Relaxed structures from a DFT study of an O vacancy near the interface of HfO2/SiO2 on Si0.75Ge0.25(001) strained to Si

They can include metastable forms and reference structures, such as a clean host or a free molecule. Learned potentials proposed many of the starting structures, and made any amorphous part.

A periodic cell (Ge22H4Hf33O129Si100), relaxed in r2SCAN:
288
Lattice="10.8885 0 0 0 10.8885 0 1.0626 -0.3853 38.1647" pbc="T T T"
O 2.795 2.815 0.097
O 8.259 8.189 0.127
Si 4.019 3.89 0.226
Si 9.448 9.299 0.192
Si 1.559 1.782 0.338
Si 1.967 7.089 0.294
Si 4.02 9.435 0.297
Si 7.171 7.015 0.395
Si 7.473 1.835 0.494
Si 9.102 3.615 0.497
Si 0.202 8.168 1.507
Ge 2.782 0.101 1.569
Si 8.484 0.087 1.644
Si 5.638 2.805 1.618
Si 3.038 5.545 1.647
Ge 5.545 8.215 1.63
Ge 8.259 5.434 1.748
Ge 10.912 2.793 1.774
Si 4.243 1.427 2.961
Ge 1.507 4.263 3.008
Si 9.755 6.841 2.981
Si 1.461 9.569 2.987
Ge 6.968 9.662 2.976
Si 6.86 4.142 3.146
Si 4.283 6.859 3.126
Si 9.711 1.346 3.195
Si 5.56 0.093 4.392
Ge 2.876 2.792 4.38
Ge 8.345 8.214 4.368
Si 2.854 8.254 4.39
Si 0.2 0.007 4.494
Si 8.284 2.772 4.452
Si 5.594 5.525 4.534
Si 0.147 5.561 4.454
Si 1.524 1.43 5.83
Si 6.903 1.433 5.783
Si 4.193 4.168 5.812
Si 9.668 4.164 5.807
Si 1.499 6.918 5.783
Si 6.976 6.893 5.849
Si 4.219 9.613 5.794
Si 9.674 9.581 5.803
Si 2.898 0.109 7.202
Ge 8.287 0.073 7.163
Ge 5.533 2.781 7.188
Si 11.027 2.8 7.188
Ge 2.835 5.545 7.188
Si 8.341 5.545 7.209
Ge 11 8.215 7.209
Si 5.588 8.262 7.192
Si 4.197 1.449 8.644
Si 9.659 1.445 8.558
Si 1.461 4.182 8.582
Ge 6.924 4.191 8.579
Si 4.237 6.893 8.57
Si 9.643 6.882 8.65
Ge 1.489 9.649 8.587
Si 6.928 9.62 8.591
Si 5.613 0.109 9.978
Si 10.952 0.092 9.962
Ge 8.286 2.771 9.993
Si 2.829 2.869 9.967
Si 5.545 5.545 9.974
Si 11.013 5.518 9.997
Ge 2.883 8.245 9.99
Si 8.28 8.291 9.988
Si 1.409 1.5 11.238
Si 9.623 4.18 11.345
Si 6.893 6.927 11.304
Si 4.281 9.645 11.322
Si 4.209 4.2 11.394
Si 1.472 6.889 11.37
Si 9.602 9.665 11.422
Si 6.926 1.424 11.453
Ge 2.861 0.191 12.54
Ge 10.896 2.738 12.72
Ge 8.243 5.574 12.695
Si 11.004 8.278 12.715
Si 5.567 2.818 12.789
Si 2.873 5.608 12.756
Ge 5.595 8.274 12.78
Si 8.256 0.102 12.919
Si 1.519 9.718 13.915
Ge 1.478 4.155 13.988
Si 4.204 1.407 14.098
Si 9.646 6.931 14.089
Si 6.863 4.246 14.152
Si 4.14 7.007 14.212
Si 9.553 1.476 14.351
Ge 6.944 9.587 14.403
Si 2.593 2.571 15.298
Si 10.832 5.342 15.294
Si 0.439 0.292 15.384
Si 3.16 8.866 15.352
Si 4.962 10.498 15.432
Si 5.728 5.846 15.487
Si 8.456 3.266 15.574
Si 8.169 7.879 15.667
O 1.51 1.455 15.817
O 9.698 4.293 15.913
O 6.957 6.825 15.974
H 0.716 6.018 16.36
O 3.11 3.314 16.644
H 5.18 0.043 16.843
O 2.408 8.684 16.831
O 11.129 10.315 16.768
O 5.016 5.364 16.88
O 7.645 3.05 16.997
O 8.905 8.087 17.131
Si 1.261 9.451 17.707
Si 2.541 3.497 18.142
O 0.966 3.918 18.1
O 10.06 5.945 18.22
Si 4.517 5.841 18.372
Si 9.809 7.54 18.37
O 11.219 8.338 18.435
Si 7.778 3.155 18.612
O 3.412 4.703 18.802
O 2.039 10.402 18.761
O 2.802 2.104 18.91
O 9.34 3.476 18.922
Si 10.575 4.546 18.873
O 7.325 1.729 19.227
O 6.841 4.344 19.293
Si 2.169 0.842 19.696
O 9.015 7.753 19.786
O 0.652 1.309 20.053
O 6.752 10.098 20.098
Si 7.547 0.615 20.391
O 10.963 4.817 20.405
O 9.166 0.37 20.497
Si 6.623 4.836 20.856
O 3.022 0.524 21.021
Si 10.459 1.03 21.191
O 6.482 6.435 21.225
Hf 6.066 8.656 21.272
Si 9.25 7.927 21.378
O 5.33 4.036 21.461
O 7.963 4.432 21.657
O 7.127 1.194 21.826
O 3.307 5.656 21.776
O 10.353 8.95 21.775
Hf 9.959 4.427 22.012
O 4.246 8.11 21.985
O 10.15 2.395 22.081
O 7.84 8.375 22.147
O 9.471 6.519 22.199
O 1.624 7.657 22.215
O 2.922 3.055 22.295
Si 3.968 4.27 22.286
O 11.108 0.235 22.454
Si 3.07 7.091 22.462
O 5.569 10.092 22.657
Hf 3.211 0.969 22.946
Hf 0.779 9.172 23.244
O 11.451 4.809 23.315
Hf 7.65 6.405 23.316
O 2.69 9.868 23.392
Hf 6.648 0.713 23.673
O 4.987 1.838 23.705
O 1.665 1.759 23.888
O 3.945 4.496 23.953
O 6.553 4.847 23.962
O 5.95 7.412 24.044
Hf 10.518 1.458 24.117
O 8.996 4.726 24.106
O 3.393 7.103 24.137
O 8.491 1.824 24.162
Hf 4.55 9.034 24.165
Hf 1.951 3.76 24.352
O 11.525 7.754 24.762
Hf 10.485 5.966 24.884
O 8.714 7.271 24.852
O 10.745 10.513 24.865
O 6.225 10.016 25.041
Hf 7.601 3.477 25.135
Hf 5.125 5.809 25.109
O 3.724 0.315 25.187
O 11.074 3.007 25.403
O 1.436 5.409 25.646
O 6.645 1.554 25.678
Hf 4.612 2.104 25.863
O 2.798 2.952 26.063
O 5.671 3.914 26.072
Hf 2.23 7.246 26.128
O 3.776 8.701 26.088
O 6.722 6.21 26.468
O 3.828 5.946 26.626
O 8.652 9.677 26.601
O 9.832 5.936 26.747
Hf 8.335 7.492 26.871
Hf 10.569 10.334 26.923
Hf 6.873 10.558 26.89
O 1.502 0.703 26.995
O 8.055 3.676 27.035
O 1.339 9.044 26.982
Hf 3.071 10.393 26.991
O 9.964 1.372 27.154
Hf 0.992 2.642 27.308
O 4.748 0.798 27.484
O 6.548 8.745 27.705
Hf 6.554 4.83 28.015
O 10.026 7.891 28.13
O 2.018 6.85 28.2
O 7.313 1.047 28.331
O 10.43 3.846 28.339
Hf 8.924 2.415 28.51
O 2.283 3.729 28.466
O 4.952 3.59 28.588
Hf 3.431 5.406 28.624
O 8.065 6.106 28.668
Hf 9.994 5.795 28.884
O 5.273 6.315 28.988
O 2.826 9.649 28.978
O 10.669 10.272 29.005
Hf 0.887 8.446 29.1
Hf 5.64 1.797 29.349
O 0.963 1.807 29.487
O 7.345 3.393 29.534
Hf 5.803 8.259 29.528
O 5.444 10.428 29.812
O 3.764 1.448 30.035
O 11.108 6.886 30.243
Hf 2.394 2.915 30.347
O 9.321 1.818 30.411
O 2.944 5.061 30.516
O 7.417 8.155 30.511
Hf 3.626 10.299 30.643
Hf 10.937 0.431 30.722
O 9.571 4.616 30.871
O 4.433 8.412 31.026
O 0.977 9.309 31.014
O 5.883 2.454 31.383
Hf 7.963 3.194 31.526
O 1.979 0.815 31.743
O 1.086 3.644 31.793
Si 10.608 4.462 32.092
Si 7.746 8.354 32.08
O 3.533 3.335 32.212
O 7.1 4.875 32.211
O 9.207 7.789 32.337
Hf 11.2 7.828 32.277
O 9.918 0.036 32.42
O 2.423 7.171 32.401
O 7.501 9.899 32.468
Hf 2.548 5.142 32.598
Si 4.865 2.559 32.66
O 7.848 1.658 32.763
O 11.266 5.774 32.755
O 3.245 9.798 32.838
O 6.531 7.54 32.89
O 4.292 1.082 33.048
Si 8.446 0.199 33.069
Si 2.781 0.437 33.133
O 4.748 5.899 33.076
Hf 4.085 7.912 33.096
O 9.779 3.558 33.197
Si 6.398 5.887 33.223
O 5.457 3.294 33.994
O 11.211 8.691 34.068
O 1.948 0.749 34.449
O 2.458 5.166 34.565
O 7.2 5.795 34.642
O 8.286 0.04 34.698
Si 9.99 3.412 34.859
O 3.44 7.575 34.956
O 11.515 2.858 35.198
O 8.794 2.487 35.395
O 9.65 4.89 35.407
O 9.268 7.444 35.38
O 3.495 2.513 35.476
Si 5.12 2.775 35.522
Si 10.766 8.117 35.503
Si 1.963 1.933 35.57
Si 8.498 6.035 35.602
Si 2.453 6.422 35.583
Si 7.815 1.22 35.699
O 6.202 1.544 35.654
O 11.834 6.958 35.864
O 5.437 3.77 36.781
O 10.808 9.192 36.756
O 1.846 1.262 37.042
O 2.851 5.87 37.067
O 7.875 5.979 37.104
O 8.124 0.777 37.214
H 10.667 3.661 37.343
H 5.731 9.636 37.259
O 3.961 7.961 37.98

A periodic cell (Ge22H4Hf33O129Si100, charge +1, net moment 1 μB), relaxed in r2SCAN:
288
Lattice="10.8885 0 0 0 10.8885 0 1.0626 -0.3853 38.1647" pbc="T T T"
O 2.831 2.795 0.098
O 8.302 8.164 0.131
Si 4.046 3.883 0.235
Si 9.476 9.291 0.197
Si 1.59 1.77 0.347
Si 2.001 7.084 0.303
Si 4.067 9.418 0.298
Si 7.206 7 0.41
Si 7.505 1.826 0.492
Si 9.143 3.602 0.496
Si 0.245 8.169 1.51
Ge 2.828 0.088 1.566
Si 8.522 0.081 1.645
Si 5.679 2.802 1.621
Ge 5.59 8.208 1.643
Si 3.075 5.538 1.653
Ge 0.065 2.788 1.782
Ge 8.308 5.422 1.752
Si 4.294 1.414 2.96
Ge 1.555 4.251 3.015
Si 9.808 6.831 2.982
Si 1.514 9.559 2.991
Ge 7.019 9.652 2.983
Si 4.333 6.844 3.131
Si 9.76 1.333 3.197
Si 6.913 4.129 3.15
Si 5.617 0.086 4.396
Ge 2.933 2.783 4.381
Si 2.911 8.245 4.394
Ge 8.404 8.207 4.371
Si 0.259 0 4.494
Si 8.342 2.761 4.454
Si 5.655 5.516 4.536
Si 0.205 5.555 4.459
Si 1.587 1.419 5.831
Si 6.968 1.421 5.786
Si 4.259 4.155 5.813
Si 9.732 4.151 5.808
Si 1.565 6.906 5.786
Si 7.042 6.881 5.85
Si 4.284 9.601 5.795
Si 9.74 9.571 5.804
Si 2.967 0.1 7.202
Ge 8.36 0.067 7.165
Si 0.21 2.792 7.189
Ge 5.602 2.77 7.189
Ge 2.913 5.541 7.19
Si 8.413 5.535 7.208
Ge 11.071 8.206 7.209
Si 5.66 8.254 7.193
Si 4.276 1.432 8.645
Si 9.737 1.436 8.562
Si 1.545 4.171 8.577
Ge 6.997 4.181 8.575
Si 4.317 6.886 8.578
Si 9.723 6.868 8.649
Ge 1.567 9.635 8.587
Si 7.008 9.607 8.589
Si 5.696 0.091 9.978
Si 11.037 0.08 9.961
Ge 8.362 2.769 9.99
Si 2.917 2.861 9.962
Si 5.635 5.539 9.979
Si 11.11 5.513 9.989
Ge 2.967 8.244 9.997
Si 8.365 8.28 9.986
Si 1.508 1.483 11.227
Si 9.719 4.177 11.326
Si 6.987 6.92 11.311
Si 4.375 9.631 11.339
Si 7.011 1.408 11.443
Si 4.3 4.19 11.39
Si 1.566 6.881 11.375
Si 9.695 9.643 11.42
Ge 2.965 0.197 12.55
Ge 10.985 2.721 12.687
Ge 8.382 5.595 12.689
Si 11.106 8.271 12.727
Si 5.661 2.807 12.78
Si 2.975 5.6 12.757
Ge 5.689 8.251 12.804
Si 8.342 0.081 12.898
Si 1.64 9.703 13.916
Ge 1.552 4.148 13.951
Si 4.303 1.417 14.123
Si 7.01 4.227 14.097
Si 9.762 6.941 14.136
Si 9.668 1.435 14.309
Si 4.239 6.971 14.251
Ge 7.043 9.588 14.408
Si 2.647 2.576 15.277
Si 10.938 5.316 15.308
Si 0.544 0.268 15.375
Si 5.902 5.813 15.438
Si 3.278 8.855 15.361
Si 5.066 10.496 15.44
Si 8.597 3.218 15.506
Si 8.272 7.908 15.703
O 1.585 1.456 15.835
O 9.82 4.239 15.924
O 7.074 6.827 15.956
H 0.834 5.935 16.4
O 3.088 3.396 16.64
O 2.533 8.71 16.845
O 11.209 10.286 16.756
H 5.281 0.028 16.858
O 5.351 5.236 16.883
O 7.787 2.95 16.951
O 8.922 8.104 17.219
Si 1.323 9.396 17.689
Si 5.161 4.077 17.954
Si 2.572 3.399 18.183
O 10.057 5.914 18.194
O 1.063 3.973 18.305
Si 9.876 7.517 18.399
O 11.316 8.232 18.361
Si 7.848 3.043 18.551
O 2.778 1.915 18.742
O 3.8 4.305 18.838
Si 10.59 4.589 18.949
O 1.979 10.291 18.858
O 9.306 3.538 19.018
O 6.605 4.223 19.08
O 7.357 1.689 19.231
Si 2.146 0.776 19.694
O 9.251 7.71 19.898
O 6.837 10.035 20.003
O 0.684 1.401 20.056
O 6.001 6.618 20.308
O 9.258 0.336 20.376
Si 7.631 0.526 20.363
O 10.878 4.922 20.483
Si 6.395 5.098 20.621
O 3.026 0.508 21.001
Hf 5.961 8.592 21.05
Si 10.46 1.074 21.156
O 5.232 4.271 21.397
O 7.784 4.951 21.441
Si 9.222 7.853 21.502
O 3.065 5.713 21.702
O 7.263 1.081 21.807
O 4.161 8.114 21.927
O 10.003 2.415 22.025
Hf 9.812 4.456 22.027
O 7.62 7.943 21.965
O 1.508 7.855 22.11
O 2.841 3.099 22.165
Si 3.819 4.358 22.191
O 9.955 9.069 22.162
O 11.149 0.309 22.412
O 9.572 6.541 22.436
Si 2.91 7.164 22.379
O 5.69 9.931 22.584
Hf 3.124 1.061 22.911
O 4.945 1.71 23.342
O 11.324 4.744 23.3
Hf 0.702 9.283 23.283
Hf 7.607 6.385 23.449
O 2.701 9.961 23.47
Hf 6.547 0.672 23.611
O 1.578 1.874 23.882
O 3.842 4.554 23.858
O 6.457 4.812 23.93
O 3.245 7.141 24.046
O 5.855 7.341 24.025
Hf 4.524 8.98 24.031
Hf 10.445 1.543 24.117
O 8.881 4.699 24.086
O 8.392 1.822 24.2
Hf 1.897 3.814 24.377
O 11.434 7.803 24.722
Hf 10.402 5.995 24.845
O 8.628 7.294 24.896
O 10.702 10.609 24.869
O 6.074 10.015 25.023
Hf 7.455 3.434 25.126
Hf 5.01 5.789 25.094
O 3.62 0.647 25.386
O 10.985 3.045 25.433
O 6.406 1.597 25.632
O 1.347 5.481 25.588
O 5.559 3.991 26.048
O 3.664 8.758 25.966
O 2.702 3.088 26.111
Hf 2.13 7.323 26.066
Hf 4.531 2.216 26.358
O 6.645 6.19 26.456
O 3.716 6.012 26.609
O 8.564 9.667 26.596
O 9.775 5.961 26.732
Hf 8.249 7.487 26.919
Hf 2.997 10.408 26.947
Hf 10.463 10.384 26.93
Hf 6.73 10.52 26.875
O 7.95 3.636 27.019
O 1.218 9.068 26.96
O 1.426 0.738 27.072
O 9.897 1.41 27.158
Hf 0.918 2.669 27.324
O 4.777 0.53 27.621
O 6.458 8.714 27.735
Hf 6.461 4.767 27.988
O 1.861 6.882 28.158
O 9.896 7.882 28.193
O 7.309 0.972 28.318
O 5.006 3.135 28.294
O 10.358 3.863 28.347
Hf 8.844 2.42 28.524
O 2.275 3.734 28.494
Hf 3.225 5.509 28.617
O 7.968 6.054 28.651
Hf 9.912 5.802 28.902
O 5.159 6.189 28.967
O 2.754 9.605 28.951
O 10.578 10.292 29.014
Hf 11.67 8.479 29.101
Hf 5.661 1.567 29.465
O 0.911 1.837 29.527
O 7.267 3.381 29.553
Hf 5.719 8.175 29.554
O 5.41 10.346 29.95
O 3.715 1.382 30.051
O 11.063 6.889 30.245
O 9.259 1.82 30.417
Hf 2.376 2.894 30.375
O 2.929 5.058 30.522
O 7.329 8.077 30.536
Hf 3.507 10.234 30.646
Hf 10.881 0.449 30.738
O 9.524 4.621 30.879
O 4.315 8.321 30.996
O 0.951 9.32 31.009
O 5.833 2.437 31.408
Hf 7.914 3.205 31.545
O 1.936 0.807 31.768
O 1.054 3.654 31.791
Si 10.568 4.46 32.097
Si 7.697 8.34 32.092
O 3.496 3.325 32.231
O 7.057 4.885 32.226
O 9.168 7.792 32.33
Hf 11.164 7.823 32.287
O 9.878 0.042 32.43
O 2.373 7.16 32.431
O 7.468 9.897 32.439
Hf 2.506 5.135 32.62
Si 4.825 2.549 32.694
O 7.806 1.654 32.761
O 11.22 5.772 32.762
O 3.215 9.786 32.829
O 6.484 7.545 32.929
Si 8.4 0.194 33.072
O 4.257 1.077 33.092
O 4.711 5.891 33.098
Hf 4.046 7.897 33.12
Si 2.753 0.427 33.152
O 9.75 3.544 33.197
Si 6.361 5.885 33.256
O 5.436 3.293 34.011
O 11.181 8.681 34.071
O 1.929 0.726 34.475
O 2.425 5.157 34.579
O 8.233 0.023 34.695
O 7.177 5.788 34.664
Si 9.972 3.394 34.863
O 3.406 7.568 34.967
O 11.499 2.84 35.198
O 8.777 2.465 35.389
O 9.63 4.874 35.406
O 9.248 7.435 35.384
O 3.477 2.515 35.486
Si 5.104 2.772 35.543
Si 10.744 8.11 35.512
Si 1.949 1.921 35.587
Si 8.484 6.023 35.617
Si 2.424 6.412 35.603
Si 7.793 1.206 35.711
O 6.182 1.539 35.674
O 11.807 6.946 35.871
O 5.438 3.777 36.786
O 10.808 9.192 36.755
O 1.852 1.257 37.062
O 2.841 5.868 37.079
O 7.882 5.966 37.124
O 8.128 0.765 37.22
H 10.707 3.653 37.343
H 5.783 9.614 37.26
O 4.016 7.936 37.976

A periodic cell (Ge22H4Hf33O129Si100, charge +2), relaxed in r2SCAN:
288
Lattice="10.8885 0 0 0 10.8885 0 1.0626 -0.3853 38.1647" pbc="T T T"
O 2.826 2.806 0.155
Si 4.04 3.895 0.222
O 8.303 8.174 0.184
Si 9.474 9.302 0.176
Si 1.581 1.781 0.338
Si 1.997 7.084 0.273
Si 4.068 9.43 0.273
Si 7.207 7.003 0.395
Si 7.503 1.833 0.467
Si 9.147 3.613 0.474
Si 0.248 8.18 1.504
Ge 2.829 0.093 1.57
Si 8.518 0.094 1.644
Si 5.683 2.814 1.619
Ge 5.588 8.221 1.645
Si 3.066 5.548 1.656
Ge 0.053 2.8 1.794
Ge 8.311 5.419 1.758
Si 4.294 1.424 2.941
Ge 1.55 4.261 3
Si 9.81 6.839 2.958
Si 1.509 9.566 2.982
Ge 7.016 9.663 2.967
Si 6.909 4.135 3.148
Si 4.325 6.857 3.12
Si 9.749 1.342 3.195
Si 5.611 0.094 4.404
Ge 2.93 2.788 4.389
Ge 8.402 8.212 4.376
Si 2.905 8.255 4.396
Si 0.254 0.008 4.492
Si 8.334 2.769 4.463
Si 5.646 5.526 4.532
Si 0.192 5.558 4.466
Si 1.577 1.425 5.825
Si 6.962 1.426 5.783
Si 4.254 4.166 5.803
Si 9.722 4.156 5.807
Si 1.559 6.91 5.775
Si 7.032 6.888 5.84
Si 4.275 9.608 5.789
Si 9.737 9.579 5.794
Si 2.957 0.105 7.205
Ge 8.352 0.066 7.179
Si 0.203 2.797 7.195
Ge 5.596 2.779 7.197
Ge 2.902 5.542 7.202
Si 8.401 5.54 7.211
Ge 11.065 8.213 7.216
Si 5.653 8.26 7.196
Si 4.265 1.438 8.635
Si 9.725 1.443 8.559
Si 1.535 4.171 8.578
Ge 6.99 4.188 8.571
Si 4.312 6.891 8.572
Si 9.711 6.874 8.638
Ge 1.558 9.642 8.581
Si 6.998 9.605 8.59
Si 5.686 0.1 9.976
Si 11.023 0.082 9.975
Ge 8.344 2.77 10.013
Si 2.914 2.864 9.967
Si 5.631 5.542 9.996
Si 11.091 5.514 9.988
Ge 2.956 8.247 10.008
Si 8.355 8.276 9.994
Si 1.5 1.49 11.217
Si 9.695 4.193 11.325
Si 6.989 6.914 11.322
Si 4.373 9.635 11.325
Si 4.301 4.182 11.393
Si 1.546 6.878 11.362
Si 9.673 9.645 11.418
Si 6.986 1.407 11.454
Ge 2.964 0.206 12.558
Ge 10.967 2.724 12.685
Si 2.967 5.6 12.738
Si 11.079 8.261 12.722
Si 5.655 2.812 12.817
Ge 8.357 5.578 12.753
Ge 5.691 8.263 12.81
Si 8.317 0.075 12.908
Ge 1.536 4.16 13.914
Si 1.631 9.687 13.868
Si 4.283 1.421 14.146
Si 6.991 4.21 14.165
Si 4.232 6.975 14.206
Si 9.751 6.951 14.159
Si 9.646 1.441 14.283
Ge 7.027 9.587 14.43
Si 0.503 0.224 15.331
Si 2.581 2.568 15.273
Si 10.968 5.335 15.321
Si 3.253 8.837 15.332
Si 5.836 5.811 15.482
Si 5.04 10.495 15.459
Si 8.622 3.208 15.572
O 1.533 1.416 15.769
Si 8.249 7.889 15.764
O 9.86 4.239 15.859
O 7.034 6.824 15.928
H 0.863 5.94 16.417
O 2.93 3.447 16.59
O 11.143 10.191 16.657
O 5.169 5.286 16.849
O 2.475 8.645 16.771
H 5.262 0.01 16.874
O 7.951 2.913 17.017
O 8.867 8.06 17.274
Si 1.261 9.326 17.627
Si 5.045 3.837 17.66
Si 2.536 3.394 18.197
O 9.992 5.856 18.207
O 1.047 3.987 18.339
O 11.286 8.149 18.293
Si 9.843 7.454 18.449
O 2.72 1.848 18.587
Si 7.885 3.07 18.638
O 3.804 4.239 18.748
O 1.902 10.258 18.747
Si 10.584 4.568 19.013
O 9.405 3.435 19.1
O 7.392 1.672 19.239
O 6.903 4.298 19.181
Si 2.135 0.732 19.591
O 0.712 1.397 20.021
O 9.307 7.693 19.962
O 6.892 10.026 20.001
O 6.141 6.684 20.251
O 9.295 0.332 20.405
Si 7.666 0.526 20.37
O 10.89 5 20.518
Si 6.526 5.148 20.568
O 3.049 0.373 20.847
Hf 6.018 8.576 21.038
Si 10.502 1.096 21.143
O 5.333 4.416 21.387
O 7.851 5.077 21.546
Si 9.274 7.875 21.572
O 3.099 2.976 21.682
O 3.041 5.683 21.657
O 7.29 1.074 21.82
O 4.206 8.07 21.923
O 10.051 2.443 22.01
Si 3.854 4.319 22.039
O 7.673 7.965 22.009
Hf 9.85 4.49 22.067
O 1.556 7.872 22.109
O 10.015 9.115 22.181
O 11.252 0.353 22.39
Si 2.938 7.128 22.354
O 9.648 6.587 22.534
O 5.746 9.897 22.592
Hf 3.12 1.151 22.683
O 4.92 1.618 23.335
Hf 0.788 9.325 23.27
O 11.345 4.774 23.368
Hf 7.596 6.363 23.439
O 2.771 10.024 23.426
Hf 6.557 0.646 23.604
O 1.654 2.088 23.711
O 3.783 4.422 23.747
O 6.457 4.771 23.929
O 3.257 7.079 24.032
O 5.849 7.302 24.016
Hf 4.529 8.978 23.998
Hf 10.524 1.593 24.08
O 8.896 4.714 24.125
O 8.461 1.831 24.214
Hf 1.893 3.909 24.556
O 11.481 7.857 24.725
Hf 10.381 6.087 24.828
O 10.798 -0.211 24.871
O 8.61 7.327 24.895
Hf 4.979 5.734 25.023
O 6.048 10.006 25.038
Hf 7.482 3.422 25.124
O 3.577 0.681 25.485
O 11.035 2.987 25.484
O 6.425 1.582 25.623
O 1.271 5.531 25.694
O 3.653 8.769 25.945
O 5.553 3.976 26.034
Hf 2.143 7.348 26.086
O 2.702 3.102 26.214
Hf 4.54 2.2 26.373
O 6.614 6.194 26.436
O 3.705 5.967 26.58
O 8.575 9.682 26.581
O 9.727 5.982 26.724
Hf 8.222 7.493 26.903
Hf 10.477 10.399 26.919
Hf 6.744 10.532 26.865
O 7.934 3.635 27.034
O 1.219 9.068 26.99
Hf 3.01 10.408 26.976
O 1.428 0.723 27.152
O 9.9 1.409 27.217
Hf 0.909 2.642 27.398
O 4.806 0.534 27.657
O 6.465 8.73 27.745
Hf 6.437 4.784 27.956
O 1.902 6.909 28.189
O 9.889 7.88 28.2
O 7.308 0.977 28.329
O 4.983 3.157 28.308
O 10.336 3.873 28.367
Hf 8.823 2.432 28.535
O 2.234 3.753 28.555
Hf 3.232 5.508 28.617
O 7.939 6.056 28.651
Hf 9.882 5.816 28.883
O 5.148 6.214 28.963
O 2.76 9.596 28.987
O 10.571 10.291 29.022
Hf 11.66 8.482 29.105
Hf 5.661 1.578 29.458
O 0.9 1.841 29.568
O 7.235 3.37 29.572
Hf 5.723 8.185 29.554
O 5.414 10.348 29.976
O 3.714 1.384 30.074
O 11.043 6.888 30.257
O 9.237 1.819 30.439
Hf 2.38 2.892 30.4
O 2.965 5.062 30.547
O 7.328 8.074 30.55
Hf 10.861 0.444 30.739
Hf 3.517 10.239 30.66
O 9.497 4.616 30.905
O 4.332 8.322 31.027
O 0.928 9.321 31.024
O 5.822 2.428 31.431
Hf 7.895 3.2 31.541
O 1.929 0.808 31.793
O 1.049 3.671 31.8
Si 10.555 4.464 32.104
Si 7.684 8.348 32.102
O 7.052 4.882 32.249
O 3.479 3.32 32.27
Hf 11.144 7.818 32.266
O 2.36 7.167 32.441
O 9.151 7.802 32.369
O 9.868 0.04 32.451
O 7.448 9.904 32.454
Hf 2.493 5.143 32.603
Si 4.814 2.545 32.706
O 7.799 1.668 32.804
O 11.203 5.775 32.779
O 6.476 7.55 32.947
O 3.214 9.787 32.856
Si 8.389 0.199 33.075
O 4.248 1.083 33.143
O 4.703 5.891 33.121
Hf 4.043 7.899 33.105
Si 2.746 0.424 33.165
O 9.761 3.54 33.222
Si 6.35 5.891 33.259
O 5.429 3.295 34.026
O 11.192 8.671 34.076
O 1.925 0.724 34.499
O 2.405 5.152 34.584
O 8.226 0.018 34.708
O 7.169 5.793 34.679
Si 9.97 3.396 34.868
O 3.404 7.573 34.985
O 11.493 2.845 35.24
O 8.787 2.467 35.435
O 9.626 4.87 35.438
O 9.25 7.435 35.419
O 3.473 2.516 35.539
Si 5.098 2.773 35.539
Si 10.752 8.103 35.501
Si 1.943 1.927 35.587
Si 8.482 6.022 35.607
Si 2.422 6.414 35.583
Si 7.79 1.208 35.702
O 6.18 1.549 35.711
O 11.812 6.956 35.922
O 5.429 3.784 36.795
O 10.796 9.2 36.754
O 1.839 1.263 37.079
O 2.847 5.858 37.074
O 7.878 5.969 37.131
O 8.115 0.751 37.226
H 5.779 9.627 37.238
H 10.745 3.698 37.35
O 4.02 7.94 37.99
